Relaxed structures from a DFT study of an O vacancy near the interface of amorphous HfO2 on amorphous InGa3Zn2O8

They can include metastable forms and reference structures, such as a clean host or a free molecule. Learned potentials proposed many of the starting structures, and made any amorphous part.

A reaction's end (Ga30H2Hf40In10O159Zn20, charge +2), relaxed in r2SCAN:
261
Lattice="11 0 0 0 11 0 0 0 25.96" pbc="T T T"
O 6.303 8.403 -0.002
Ga 0.874 4.851 0.205
O 0.636 1.335 0.376
Ga 1.823 9.365 0.556
O 4.526 5.747 0.719
O 4.291 10.991 0.653
O 0.548 8.058 0.821
O 10.287 5.839 0.947
O 3.46 8.465 0.906
Zn 4.777 1.889 0.994
In 9.743 2.442 1.097
O 7.712 9.963 1.322
Zn 7.294 0.853 1.729
O 1.845 5.514 1.686
O 7.188 5.873 1.713
Zn 7.092 7.977 1.786
In 9.799 9.816 1.837
O 1.044 10.372 1.94
Ga 1.41 1.299 2.131
O 6.233 2.621 2.136
Zn 5.729 4.575 2.085
Ga 4.512 9.778 2.092
O 3.165 2.028 2.176
Ga 0.52 6.782 2.277
O 9.049 7.785 2.336
O 0.598 3.04 2.377
O 9.343 0.864 2.472
Ga 8.905 5.615 2.531
In 3.478 6.77 2.46
O 8.904 3.729 2.551
Zn 2.642 3.842 2.699
O 5.241 8.08 2.853
O 5.782 0.058 2.987
O 1.722 7.865 3.162
O 4.255 4.899 3.368
O 3.355 10.169 3.477
Zn 7.566 2.868 3.622
O 10.599 5.802 3.562
Zn 4.062 1.012 3.7
Ga 1.517 9.672 3.733
Ga 0.176 4.074 3.886
O 10.314 9.646 3.999
O 1.182 0.765 4.066
O 8.181 6.051 4.291
In 10.093 0.8 4.505
In 9.068 7.949 4.493
Ga 6.754 10.649 4.476
O 1.911 4.261 4.571
Ga 5.462 7.876 4.704
O 7.109 8.883 4.696
O 8.031 0.968 4.945
O 3.482 6.893 4.866
O 10.248 2.964 5.028
O 6.63 3.543 5.111
Ga 3.485 5.042 5.154
O 3.7 1.982 5.258
Ga 7.219 5.187 5.547
O 1.63 9.334 5.596
O 5.893 6.428 5.716
O 5.886 0.237 5.993
In 1.913 1.283 6.008
Ga 2.765 8.03 6.097
Zn 5.089 2.884 6.159
O 4.577 8.693 6.339
O 9.736 7.905 6.467
O 10.831 0.343 6.567
Zn 0.008 9.333 6.654
Ga 7.471 1.111 6.771
Ga 10.437 3.394 6.796
O 4.096 4.516 6.834
Ga 4.739 10.382 7.11
O 1.063 2.686 7.321
O 10.514 5.147 7.273
O 7.924 5.186 7.28
O 3.042 0.049 7.387
Zn 5.655 7.239 7.404
O 6.311 2.311 7.592
O 9.095 2.307 7.58
Ga 9.113 6.606 7.611
O 2.043 7.43 7.685
O 8.319 10.765 7.81
Ga 9.949 0.624 8.224
Zn 0.939 5.891 8.181
O 7.403 7.634 8.236
O 5.76 10.371 8.636
In 7.695 3.596 8.669
Ga 4.243 4.665 8.738
O 0.382 9.812 8.657
Ga 7.452 9.411 8.844
O 4.548 6.652 8.885
Ga 2.182 10.358 8.864
Zn 1.767 2.656 9.027
Zn 5.469 1.549 9.197
O 3.762 2.901 9.188
O 10.199 6.877 9.22
Ga 2.85 7.407 9.414
O 6.015 4.609 9.596
O 2.353 5.481 9.558
O 3.431 9.19 9.556
O 1.929 0.793 9.947
Ga 10.703 8.662 9.984
O 9.97 1.013 10.07
O 7.191 2.037 10.107
O 8.94 9.33 10.122
In 6.343 6.631 10.169
O 8.87 4.134 10.427
O 6.44 8.812 10.483
O 1.331 7.809 10.605
Ga 4.883 9.898 10.598
Ga 9.549 5.83 10.663
O 4.837 0.719 10.789
O 1.178 3.162 10.816
Ga 8.349 0.935 10.995
Zn 0.556 0.361 11.184
In 3.297 2.019 11.209
O 8.162 6.833 11.213
Ga 1.852 4.899 11.301
Zn 7.274 3.482 11.549
O 10.935 5.234 11.74
Ga 7.955 8.787 11.671
O 3.434 4.016 11.817
O 5.113 6.599 11.872
O 0.013 9.556 11.851
In 10.395 3.008 12.029
O 7.745 10.701 12.223
O 4.557 9.299 12.305
O 8.458 2.127 12.502
Ga 4.757 4.984 12.53
Ga 1.092 8.054 12.475
O 2.784 0.816 12.794
O 2.026 6.262 12.814
O 0.042 1.142 12.9
O 6.207 3.974 13.005
Zn 5.697 7.989 13.151
O 10.547 7.416 13.414
O 7.585 8.267 13.383
Zn 10.14 10.385 13.392
Zn 3.505 10.086 13.55
O 0.981 3.512 13.622
H 9.617 4.239 13.763
Hf 0.182 5.556 13.846
O 2.079 8.579 14.021
Hf 7.343 0.841 14.053
Hf 1.692 1.22 14.368
O 4.265 5.208 14.373
H 0.539 3.237 14.456
Zn 8.868 7.458 14.553
Hf 3.129 6.878 14.674
O 5.679 1.964 14.824
O 8.793 10.703 14.769
O 4.857 7.922 14.919
Hf 5.654 3.956 15.091
O 0.374 10.669 15.064
O 6.03 10.568 15.158
O 8.436 2.199 15.286
O 1.575 5.667 15.325
O 2.969 10.745 15.321
O 2.995 2.344 15.533
O 9.977 5.867 15.515
O 7.252 5.044 15.586
O 0.376 2.119 15.741
Hf 9.011 4.087 15.927
Hf 9.846 0.858 16.113
Hf 4.592 0.806 16.218
O 7.922 7.877 16.179
Hf 1.425 9.345 16.199
Hf 6.1 8.854 16.344
O 2.618 7.64 16.563
O 10.879 8.047 16.719
O 10.908 4.101 17.03
Hf 1.808 2.963 17.145
O 5.351 3.995 17.073
Hf 0.638 6.161 17.089
O 4.661 9.837 17.445
O 10.012 10.382 17.501
O 5.964 1.214 17.639
O 5.424 7.263 17.579
O 8.377 4.301 17.753
Hf 6.757 5.672 17.829
Hf 9.01 8.513 17.805
O 3.475 1.867 17.93
O 9.473 1.868 17.867
O 2.048 10.094 17.857
O 2.142 4.831 17.971
O 7.318 9.674 17.954
Hf 3.617 8.117 18.397
O 0.997 1.743 18.53
O 8.171 6.846 18.713
Hf 5.256 2.858 18.823
Hf 10.065 3.651 18.941
O 10.716 5.755 18.897
O 1.623 7.531 18.968
Hf 10.146 0.457 19.232
Hf 6.514 0.067 19.322
Hf 2.698 0.482 19.341
O 6.041 4.806 19.438
O 3.797 6.468 19.648
O 10.092 8.423 19.555
O 6.945 2.14 19.804
Hf 1.782 5.643 19.92
O 4.669 0.947 19.99
O 3.384 9.46 19.998
O 8.436 10.838 20.126
O 0.807 10.765 20.176
O 0.748 3.897 20.285
O 8.844 4.517 20.263
O 4.182 3.453 20.445
O 9.896 2.09 20.461
Hf 9.437 6.489 20.467
Hf 0.891 8.757 20.537
O 6.191 9.808 20.952
O 2.373 1.612 21.097
Hf 4.725 5.351 21.189
Hf 7.604 3.288 21.338
O 0.396 6.77 21.265
O 8.061 7.7 21.327
Hf 0.575 2.31 21.555
O 2.65 5.588 21.739
Hf 8.143 9.639 21.834
Hf 4.393 9.065 21.852
O 10.306 9.461 21.943
Hf 4.206 2.035 22.031
O 6.625 4.922 21.989
O 5.303 7.206 21.994
O 2.308 8.432 22.07
O 6.223 2.15 22.505
O 9.123 5.706 22.459
O 4.217 10.977 22.507
O 4.244 3.997 22.909
O 8.704 2.828 22.958
Hf 7.244 6.691 22.962
O 0.479 3.5 23.128
Hf 1.651 6.769 23.085
O 0.453 0.946 23.222
O 7.23 8.719 23.496
O 8.712 10.767 23.495
Hf 10.706 10.16 23.767
Hf 9.651 4.406 23.904
O 3.173 1.726 24.007
O 0.362 8.209 23.964
O 4.284 8.93 23.995
Hf 7.103 2.204 24.426
O 3.119 6.375 24.394
O 0.327 5.795 24.508
O 5.81 5.982 24.46
Hf 3.931 10.866 24.553
O 6.076 0.31 24.671
Hf 1.275 2.196 24.675
O 8.507 6.553 24.725
Hf 4.151 4.496 24.807
O 1.919 10.297 24.944
O 8.031 3.93 25.085
Hf 7.518 9.978 25.162
O 5.422 3.002 25.402
Hf 10.213 7.362 25.4
Hf 4.648 7.474 25.361
O 10.68 3.501 25.529
O 2.338 3.832 25.478
O 9.628 9.418 25.508
Zn 7.208 5.497 25.817
O 8.209 1.268 25.882

A reaction's end (Ga30H2Hf40In10O159Zn20, charge +2), relaxed in r2SCAN:
261
Lattice="11 0 0 0 11 0 0 0 25.96" pbc="T T T"
Ga 0.86 4.82 0.204
O 0.63 1.33 0.389
Ga 1.804 9.359 0.556
O 4.519 5.724 0.737
O 4.286 10.989 0.654
O 10.274 5.82 0.942
O 0.477 8.099 0.851
O 3.438 8.455 0.911
Zn 4.784 1.883 0.994
In 9.742 2.444 1.093
O 7.708 9.972 1.284
Zn 7.294 0.856 1.69
O 1.834 5.527 1.666
O 7.181 5.861 1.692
Zn 7.083 7.976 1.76
In 9.8 9.812 1.8
O 1.062 10.384 1.94
Ga 1.418 1.31 2.127
O 6.234 2.626 2.134
Zn 5.718 4.576 2.081
Ga 4.503 9.779 2.088
O 3.17 2.04 2.173
Ga 0.514 6.789 2.269
O 9.022 7.789 2.313
O 0.606 3.066 2.355
O 9.339 0.86 2.451
Ga 8.891 5.622 2.521
In 3.469 6.774 2.466
O 8.908 3.734 2.553
Zn 2.645 3.852 2.702
O 5.239 8.087 2.841
O 5.779 0.065 2.963
O 1.715 7.868 3.16
O 4.247 4.915 3.381
O 3.358 10.173 3.487
Zn 7.561 2.871 3.619
O 10.585 5.823 3.555
Zn 4.071 1.019 3.694
Ga 1.51 9.679 3.719
Ga 0.165 4.093 3.861
O 1.168 0.786 4.046
O 10.31 9.658 3.969
O 8.162 6.08 4.27
In 10.081 0.812 4.479
In 9.06 7.973 4.466
Ga 6.753 10.675 4.452
O 1.895 4.295 4.564
Ga 5.457 7.91 4.694
O 7.105 8.913 4.692
O 8.018 1.012 4.909
O 3.474 6.925 4.868
O 10.25 2.983 5.009
O 6.619 3.575 5.1
O 3.684 2.009 5.237
Ga 3.464 5.076 5.157
Ga 7.199 5.224 5.525
O 1.62 9.376 5.588
O 5.878 6.466 5.714
O 5.87 0.287 5.952
In 1.897 1.293 5.972
Zn 5.064 2.923 6.14
Ga 2.766 8.079 6.086
O 4.575 8.742 6.327
O 9.731 7.946 6.438
O 10.807 0.367 6.547
Ga 7.443 1.172 6.732
Zn 10.999 9.37 6.657
Ga 10.443 3.441 6.77
O 4.07 4.546 6.839
Ga 4.738 10.436 7.087
O 1.054 2.691 7.288
O 10.512 5.189 7.266
O 7.908 5.259 7.255
O 3.035 0.092 7.377
Zn 5.663 7.299 7.395
O 9.074 2.374 7.535
O 6.29 2.36 7.569
Ga 9.099 6.666 7.587
O 2.045 7.49 7.679
O 8.296 10.827 7.769
Zn 0.953 5.939 8.14
Ga 9.908 0.709 8.177
O 7.394 7.716 8.24
In 7.663 3.659 8.623
O 5.748 10.463 8.615
Ga 4.247 4.714 8.741
O 0.392 9.856 8.666
Ga 7.426 9.502 8.836
Zn 1.888 2.645 8.931
O 4.557 6.714 8.878
Ga 2.194 10.385 8.854
Zn 5.465 1.566 9.198
O 3.819 2.929 9.203
O 10.2 6.966 9.171
Ga 2.851 7.45 9.409
O 2.385 5.519 9.514
O 6.016 4.678 9.607
O 3.44 9.229 9.568
O 1.964 0.807 9.967
O 9.948 1.119 10.02
Ga 10.695 8.698 9.975
O 7.176 2.102 10.071
O 8.927 9.444 10.112
In 6.328 6.709 10.171
O 8.86 4.256 10.318
O 6.398 8.899 10.495
Ga 9.554 5.933 10.614
O 1.333 7.817 10.597
O 1.209 3.224 10.651
Ga 4.83 9.945 10.672
O 4.835 0.762 10.83
Ga 8.337 1.063 11.026
Zn 0.506 0.313 11.069
Ga 1.85 4.929 11.241
O 8.177 6.962 11.152
In 3.293 2.036 11.254
Zn 7.211 3.557 11.505
Ga 7.935 8.905 11.646
In 10.387 3.048 11.657
O 10.931 5.295 11.669
O 3.401 4.05 11.823
O 0.011 9.534 11.832
O 5.144 6.643 11.905
O 7.676 10.836 12.22
O 8.541 2.366 12.4
O 4.456 9.389 12.381
Ga 1.095 8.037 12.488
Ga 4.707 5.038 12.559
O 10.902 1.133 12.704
O 2.112 6.309 12.797
O 2.709 0.955 12.941
H 7.84 5.997 12.946
O 6.107 3.936 12.976
Zn 5.657 8.096 13.163
O 0.772 3.546 13.383
O 10.575 7.374 13.433
O 7.557 8.396 13.351
Zn 10.213 10.363 13.391
H 7.828 5.532 13.536
Zn 3.368 10.225 13.617
Hf 0.336 5.486 13.804
Hf 7.246 0.659 14.137
Hf 1.311 1.744 14.122
O 2.052 8.595 14.067
O 4.27 5.225 14.416
Zn 8.813 7.319 14.397
O 5.561 1.907 14.733
Hf 3.17 6.929 14.715
O 8.841 10.569 14.724
O 9.694 5.274 14.858
O 4.909 7.91 14.958
O 0.506 10.857 15.034
Hf 5.657 3.906 15.078
O 8.302 2.012 15.304
O 6.054 10.512 15.281
O 1.575 5.702 15.376
O 2.782 2.302 15.502
O 3.209 10.472 15.54
O 0.03 2.287 15.701
O 7.271 4.811 15.714
Hf 9.132 3.773 16.014
Hf 9.829 0.724 16.091
O 7.962 7.71 16.118
Hf 4.477 0.899 16.156
Hf 1.469 9.43 16.182
Hf 6.182 8.748 16.427
O 2.674 7.629 16.629
O 10.918 7.869 16.633
O 5.252 3.847 17.045
Hf 1.75 2.961 17.149
O 10.978 4.217 17.081
Hf 0.914 6.209 17.276
O 10.243 10.265 17.443
O 5.481 7.098 17.547
O 5.883 1.133 17.588
Hf 9.132 8.368 17.727
O 9.438 1.787 17.824
O 8.487 4.226 17.81
Hf 6.84 5.535 17.8
O 7.538 9.647 17.816
O 3.416 1.803 17.886
O 4.958 9.624 17.908
O 2.111 10.033 17.896
O 2.261 4.74 18.071
O 0.935 1.754 18.51
Hf 3.711 8.019 18.466
O 8.236 6.766 18.683
Hf 5.222 2.766 18.816
Hf 10.132 3.613 18.988
O 10.806 5.703 18.989
O 1.679 7.411 18.978
Hf 10.078 0.374 19.194
Hf 6.416 10.89 19.189
Hf 2.671 0.432 19.34
O 6.114 4.654 19.427
O 10.161 8.354 19.514
O 3.862 6.41 19.712
O 6.903 2.014 19.763
O 4.615 0.876 19.961
Hf 1.819 5.535 20.04
O 3.249 9.379 20.077
O 8.382 10.737 20.058
O 0.757 10.749 20.167
O 8.92 4.469 20.333
O 9.883 2.01 20.427
O 0.784 3.811 20.36
O 4.159 3.411 20.451
Hf 9.474 6.463 20.494
Hf 0.953 8.732 20.541
O 6.137 9.715 20.89
O 2.362 1.536 21.114
Hf 4.772 5.282 21.227
Hf 7.57 3.212 21.253
O 0.44 6.739 21.297
O 8.054 7.66 21.305
Hf 0.55 2.167 21.56
O 2.692 5.564 21.822
Hf 8.098 9.601 21.785
Hf 4.378 9.016 21.882
O 10.295 9.402 21.915
Hf 4.198 1.985 22.03
O 6.668 4.885 21.982
O 5.295 7.152 22.021
O 2.285 8.418 22.143
O 6.217 2.113 22.476
O 9.155 5.748 22.525
O 4.245 10.937 22.517
O 8.706 2.771 22.876
O 4.274 3.948 22.923
Hf 7.235 6.679 22.976
O 0.5 3.414 23.108
Hf 1.639 6.754 23.133
O 0.44 0.886 23.24
O 7.135 8.724 23.438
O 8.684 10.722 23.449
Hf 10.666 10.106 23.741
Hf 9.693 4.308 23.814
O 3.177 1.692 23.998
O 0.354 8.183 23.995
O 4.257 8.896 24.014
Hf 7.1 2.203 24.394
O 3.096 6.342 24.445
O 0.297 5.76 24.508
O 5.788 5.954 24.465
Hf 3.932 10.837 24.562
O 6.082 0.306 24.675
Hf 1.284 2.15 24.681
Hf 4.148 4.47 24.814
O 8.408 6.719 24.774
O 8.031 3.966 24.968
O 1.923 10.296 24.954
Hf 7.498 9.939 25.123
O 5.435 2.991 25.403
Hf 10.18 7.331 25.407
Hf 4.631 7.444 25.379
O 10.669 3.475 25.503
O 2.329 3.796 25.479
O 9.606 9.416 25.482
Zn 7.226 5.486 25.799
O 8.218 1.317 25.86
O 6.267 8.409 25.955

A reaction's end (Ga30H2Hf40In10O159Zn20, charge +2), relaxed in r2SCAN:
261
Lattice="11 0 0 0 11 0 0 0 25.96" pbc="T T T"
Ga 0.877 4.772 0.249
O 0.651 1.285 0.365
Ga 1.839 9.291 0.551
O 4.54 5.676 0.728
O 4.292 10.962 0.665
O 0.622 7.937 0.78
O 3.497 8.417 0.905
Zn 4.775 1.86 1.002
O 10.28 5.761 0.979
In 9.717 2.417 1.079
O 7.68 9.925 1.331
Zn 7.272 0.823 1.709
O 1.857 5.475 1.713
O 7.208 5.843 1.7
Zn 7.114 7.935 1.793
In 9.792 9.816 1.814
O 1.045 10.319 1.914
Ga 1.415 1.28 2.106
O 6.221 2.612 2.141
Zn 5.729 4.565 2.1
Ga 4.522 9.756 2.097
O 3.172 2.014 2.192
O 0.605 3.034 2.343
Ga 0.521 6.75 2.286
O 9.104 7.781 2.294
O 9.34 0.843 2.451
Ga 8.918 5.568 2.522
In 3.476 6.771 2.454
O 8.897 3.687 2.567
Zn 2.686 3.829 2.726
O 5.257 8.07 2.857
O 5.772 0.054 2.996
O 1.709 7.844 3.177
O 4.264 4.947 3.404
O 3.352 10.139 3.474
Zn 7.543 2.832 3.631
O 10.596 5.782 3.58
Zn 4.043 0.985 3.717
Ga 1.502 9.658 3.718
Ga 0.208 4.061 3.859
O 1.179 0.757 4.029
O 10.325 9.653 3.98
O 8.161 6.1 4.236
In 10.091 0.816 4.47
In 9.094 7.966 4.461
Ga 6.77 10.667 4.471
O 1.929 4.277 4.574
Ga 5.465 7.917 4.707
O 7.13 8.905 4.696
O 8.017 1.04 4.889
O 3.473 6.974 4.912
O 10.295 2.97 5.02
O 6.587 3.59 5.087
Ga 3.459 5.13 5.171
O 3.677 1.917 5.303
Ga 7.202 5.234 5.484
O 1.659 9.422 5.607
O 5.88 6.465 5.718
O 5.911 0.273 5.988
In 1.889 1.18 6.016
Zn 5.016 2.958 6.135
Ga 2.805 8.134 6.149
O 9.762 7.949 6.443
O 4.622 8.765 6.364
O 10.804 0.331 6.518
Ga 7.448 1.226 6.721
Zn 0.05 9.348 6.701
Ga 10.492 3.455 6.772
O 4.047 4.588 6.856
Ga 4.789 10.456 7.139
O 7.974 5.276 7.183
O 1.026 2.59 7.341
O 10.598 5.201 7.278
Zn 5.683 7.286 7.404
O 3.079 0.048 7.468
O 6.266 2.401 7.545
O 9.066 2.398 7.481
Ga 9.164 6.652 7.585
O 8.294 10.856 7.736
O 2.088 7.585 7.765
Ga 9.92 0.745 8.117
Zn 0.983 6.005 8.217
O 7.399 7.698 8.264
In 7.67 3.718 8.552
O 0.489 9.862 8.677
O 5.769 10.464 8.7
Ga 4.218 4.777 8.765
Ga 7.469 9.504 8.79
O 4.564 6.781 8.906
Zn 1.86 2.675 8.986
Ga 2.267 10.398 8.98
Zn 5.409 1.74 9.217
O 3.792 2.997 9.219
O 10.234 6.978 9.184
Ga 2.887 7.512 9.511
O 6.022 4.742 9.57
O 2.402 5.597 9.582
O 9.995 1.106 9.931
O 3.477 9.288 9.872
O 1.994 0.853 10.03
O 7.179 2.182 9.997
Ga 10.741 8.737 9.972
O 8.958 9.359 9.999
O 8.867 4.353 10.219
In 6.332 6.745 10.195
O 6.427 8.901 10.545
Ga 9.562 5.985 10.641
O 1.236 3.284 10.714
O 1.337 7.898 10.668
Ga 5.001 10.095 10.682
O 4.845 0.898 10.867
Ga 8.404 1.197 10.898
Zn 0.505 0.35 11.084
Ga 1.868 5 11.328
O 8.163 6.948 11.287
In 3.237 2.11 11.361
Zn 7.279 3.696 11.381
Ga 8.03 8.873 11.579
O 10.953 5.385 11.688
In 10.445 3.204 11.827
O 3.474 4.145 11.791
O 5.059 6.814 11.916
O 10.881 9.591 11.858
O 7.895 10.828 12.014
O 8.574 2.469 12.27
Ga 1.043 8.152 12.549
Ga 4.73 5.152 12.579
O 10.877 1.217 12.663
O 5.097 9.975 12.725
O 6.217 4.133 12.836
O 2.063 6.349 12.849
O 2.592 0.988 13.001
Zn 9.743 10.711 13.139
Zn 5.731 8.069 13.233
O 0.941 3.637 13.416
O 7.592 8.659 13.379
O 10.554 7.433 13.498
H 9.539 4.537 13.73
Zn 3.389 10.322 13.67
Hf 6.581 0.082 13.772
H 8.178 2.569 13.903
Hf 0.284 5.537 13.888
O 2.189 8.697 13.973
Hf 1.184 1.79 14.231
O 5.439 1.684 14.344
O 4.412 5.226 14.427
Zn 8.916 7.665 14.492
O 8.497 10.958 14.637
Hf 3.23 6.896 14.717
O 7.833 2.742 14.823
Hf 5.93 3.777 14.885
O 4.955 7.926 14.971
O 10.379 2.351 15.243
O 0.404 10.982 15.204
O 1.711 5.668 15.354
O 5.881 10.435 15.47
O 10.176 5.797 15.64
O 3.181 10.654 15.597
O 2.503 2.351 15.657
O 7.204 5.064 15.718
Hf 9.22 4.031 15.807
Hf 9.655 0.706 16.075
Hf 4.544 1.077 16.163
O 7.977 7.805 16.151
Hf 1.533 9.527 16.215
O 5.11 3.166 16.613
O 2.692 7.694 16.587
Hf 6.146 8.731 16.588
O 0.004 8.04 16.674
O 0.117 3.929 17.059
Hf 0.778 6.179 17.102
Hf 1.93 3.02 17.428
O 5.429 7.048 17.533
O 10.18 10.305 17.479
O 5.917 0.976 17.642
O 8.561 4.243 17.645
Hf 6.986 5.671 17.703
O 9.362 1.735 17.82
Hf 9.212 8.434 17.763
O 7.548 9.634 17.895
O 3.46 1.737 18.021
O 2.131 10.019 17.964
O 2.305 4.907 18.057
O 4.992 9.507 18.145
Hf 3.654 7.973 18.489
O 0.907 1.685 18.561
O 8.281 6.82 18.686
Hf 5.319 2.684 18.763
Hf 10.084 3.539 18.874
O 10.767 5.678 18.864
O 6.046 4.573 18.989
O 1.643 7.454 19.005
Hf 10.106 0.369 19.223
Hf 6.441 10.817 19.298
Hf 2.695 0.37 19.43
O 10.168 8.376 19.553
O 6.951 1.976 19.788
O 3.838 6.405 19.773
Hf 1.766 5.586 19.983
O 4.66 0.828 20.055
O 8.419 10.707 20.136
O 0.775 3.806 20.244
O 8.843 4.441 20.187
O 3.213 9.353 20.153
O 0.766 10.741 20.24
O 4.309 3.373 20.435
Hf 9.48 6.398 20.445
O 9.838 2.03 20.453
Hf 0.963 8.719 20.584
O 6.179 9.665 21.017
O 2.377 1.598 21.125
Hf 7.669 3.139 21.279
Hf 4.687 5.241 21.272
O 0.41 6.709 21.283
O 8.088 7.603 21.301
Hf 0.548 2.224 21.544
O 6.648 4.83 21.824
O 2.627 5.473 21.803
Hf 8.165 9.54 21.839
Hf 4.379 8.964 21.912
Hf 4.245 1.939 22.013
O 10.323 9.381 21.966
O 5.31 7.099 22.063
O 2.291 8.339 22.196
O 9.14 5.591 22.409
O 6.254 2.072 22.497
O 4.202 10.894 22.527
O 4.263 3.911 22.925
Hf 7.263 6.583 22.919
O 8.711 2.755 22.967
O 0.475 3.435 23.107
Hf 1.627 6.674 23.141
O 0.454 0.875 23.221
O 7.298 8.588 23.517
O 8.717 10.684 23.509
Hf 10.711 10.085 23.781
Hf 9.643 4.35 23.914
O 3.183 1.663 24.026
O 0.313 8.117 23.986
O 4.316 8.867 24.031
Hf 7.118 2.122 24.411
O 3.138 6.3 24.414
O 5.836 5.872 24.453
O 0.325 5.718 24.556
Hf 3.928 10.81 24.569
O 6.083 0.227 24.666
Hf 1.279 2.143 24.658
O 8.55 6.384 24.683
Hf 4.158 4.412 24.827
O 1.923 10.214 24.937
O 8.046 3.824 25.118
Hf 7.519 9.899 25.161
O 5.435 2.924 25.396
Hf 10.193 7.291 25.436
Hf 4.685 7.387 25.357
O 10.688 3.437 25.522
O 2.342 3.768 25.499
O 9.632 9.352 25.547
Zn 7.22 5.406 25.816
O 8.214 1.19 25.883
O 6.347 8.301 25.952
